Relaxed point defects in ScCuSe2 (P3m1)

Each is one defect in a periodic cell, named by the atoms that it adds and removes. Nearby atoms may have rearranged, and its site needn't be the most stable one. Unless it was free, the lattice is the bulk crystal's, which may come from another functional.

One interstitial H atom (Cu12HSc12Se24, charge +1), loosely relaxed in r2SCAN:
49
Lattice="7.8339 0 -6.2965 -3.9169 6.7843 -6.2965 3.9169 6.7843 6.2965" pbc="T T T"
H 4.736 7.721 -10.974
Cu 1.941 5.675 -8.791
Cu 5.881 5.651 -8.781
Cu 3.918 9.08 -8.629
Se 3.912 4.54 -7.925
Se 1.961 7.918 -7.9
Se 5.89 7.911 -7.883
Sc 5.793 3.407 -6.375
Sc 1.949 3.401 -6.263
Sc 0.021 6.804 -6.282
Sc 7.848 6.786 -6.262
Sc 1.98 10.188 -6.261
Sc 5.871 10.171 -6.25
Sc 3.93 6.788 -6.241
Se 3.94 2.27 -4.857
Se 5.909 5.59 -4.856
Se -1.987 5.707 -4.863
Se 0.018 9.055 -4.859
Se 7.851 9.051 -4.854
Se 5.907 12.456 -4.868
Se 1.961 5.657 -4.847
Se 3.93 9.043 -4.829
Se 7.944 2.323 -4.742
Cu -0.003 2.277 -2.477
Cu 3.911 2.278 -2.484
Cu 1.956 5.656 -2.476
Cu 5.892 5.685 -2.486
Cu 9.803 5.664 -2.497
Cu 0.002 9.022 -2.491
Cu 3.912 9.071 -2.451
Cu 7.831 9.07 -2.486
Cu 1.958 12.466 -2.476
Se 0.004 11.288 -1.659
Se 1.958 1.152 -1.607
Se 0.006 4.525 -1.596
Se 3.949 4.546 -1.638
Se 7.847 4.56 -1.59
Se 1.964 7.923 -1.606
Se 5.884 7.933 -1.611
Se 9.791 7.924 -1.635
Se 3.921 11.327 -1.606
Sc 2.065 3.458 -0.043
Sc 3.935 6.812 0.021
Sc 7.827 6.793 0.039
Sc 1.964 10.178 0.015
Se 1.984 5.657 1.437
Se 3.913 9.064 1.448
Se 5.884 5.663 1.45
Sc 3.867 6.686 6.146

One interstitial H atom (Cu12HSc12Se24, charge -1), loosely relaxed in r2SCAN:
49
Lattice="7.8339 0 -6.2965 -3.9169 6.7843 -6.2965 3.9169 6.7843 6.2965" pbc="T T T"
Cu 1.95 5.656 -8.825
Cu 5.903 5.633 -8.689
Cu 3.87 9.037 -8.698
Se 3.89 4.531 -7.936
Se 1.915 7.895 -7.874
Se 5.871 7.916 -7.923
Sc 1.926 3.408 -6.291
Sc 5.818 3.423 -6.348
Sc 7.841 6.735 -6.275
Sc 3.877 6.797 -6.275
Sc 5.908 10.211 -6.279
Sc -3.651 6.927 -6.16
Sc -0.249 6.915 -6.168
H -1.927 7.895 -5.628
Se 3.898 2.283 -4.879
Se 1.882 5.688 -4.892
Se 5.844 5.668 -4.864
Se 7.83 9.003 -4.876
Se 3.957 9.06 -4.86
Se 5.953 12.487 -4.892
Se 7.645 2.36 -4.775
Se -1.948 5.441 -4.765
Se 0.18 9.135 -4.771
Cu -0.094 2.305 -2.51
Cu 3.959 2.302 -2.494
Cu 1.96 5.649 -2.528
Cu 5.839 5.647 -2.48
Cu 9.796 5.662 -2.528
Cu 7.851 9.039 -2.494
Cu 3.918 9.083 -2.475
Cu 1.972 12.399 -2.493
Cu -0.009 9.095 -2.397
Se 1.941 1.152 -1.912
Se 0.038 4.499 -1.583
Se 3.898 4.51 -1.591
Se 7.854 4.548 -1.641
Se 1.967 7.887 -1.64
Se 5.879 7.919 -1.628
Se 9.803 7.903 -1.601
Se 3.919 11.336 -1.595
Se 0.013 11.357 -1.582
Sc 5.93 3.425 -0.04
Sc 3.922 6.743 0.007
Sc 7.872 6.811 0.007
Sc 1.955 10.114 -0.046
Sc 1.952 3.094 0.135
Se 1.973 5.561 1.409
Se 5.917 5.662 1.411
Se 3.907 9.009 1.403

One interstitial H atom (Cu12HSc12Se24, atomic moments summing to 0.7 μB), loosely relaxed in r2SCAN:
49
Lattice="7.8339 0 -6.2965 -3.9169 6.7843 -6.2965 3.9169 6.7843 6.2965" pbc="T T T"
H 4.531 7.589 -10.994
Cu 1.965 5.668 -8.776
Cu 5.893 5.666 -8.762
Cu 3.905 9.076 -8.65
Se 3.935 4.536 -7.903
Se 1.959 7.919 -7.893
Se 5.889 7.924 -7.901
Sc 5.905 3.348 -6.311
Sc 1.966 3.402 -6.277
Sc 0.014 6.794 -6.281
Sc 3.947 6.765 -6.251
Sc 7.841 6.801 -6.275
Sc 1.974 10.186 -6.264
Sc 5.884 10.191 -6.266
Se 3.939 2.268 -4.86
Se 5.907 5.629 -4.855
Se 0.015 9.058 -4.866
Se 7.846 9.062 -4.853
Se 5.879 12.454 -4.854
Se 7.886 2.365 -4.763
Se -1.901 5.638 -4.843
Se 1.97 5.658 -4.85
Se 3.928 9.048 -4.85
Cu -0.004 2.267 -2.492
Cu 3.922 2.278 -2.486
Cu 1.971 5.662 -2.473
Cu 5.889 5.685 -2.483
Cu 9.792 5.655 -2.492
Cu 0.003 9.042 -2.493
Cu 3.914 9.069 -2.476
Cu 7.83 9.066 -2.475
Cu 1.956 12.457 -2.477
Se 1.971 1.153 -1.619
Se 0.022 4.523 -1.617
Se 3.949 4.539 -1.626
Se 7.843 4.55 -1.596
Se 1.967 7.926 -1.615
Se 5.88 7.936 -1.615
Se 9.791 7.915 -1.646
Se 0.001 11.305 -1.643
Se 3.928 11.329 -1.618
Sc 2.021 3.448 -0.033
Sc 3.926 6.821 0.017
Sc 7.836 6.794 0.027
Sc 1.95 10.225 0.002
Se 1.977 5.67 1.434
Se 5.881 5.662 1.446
Se 3.92 9.068 1.429
Sc 3.919 6.782 6.267
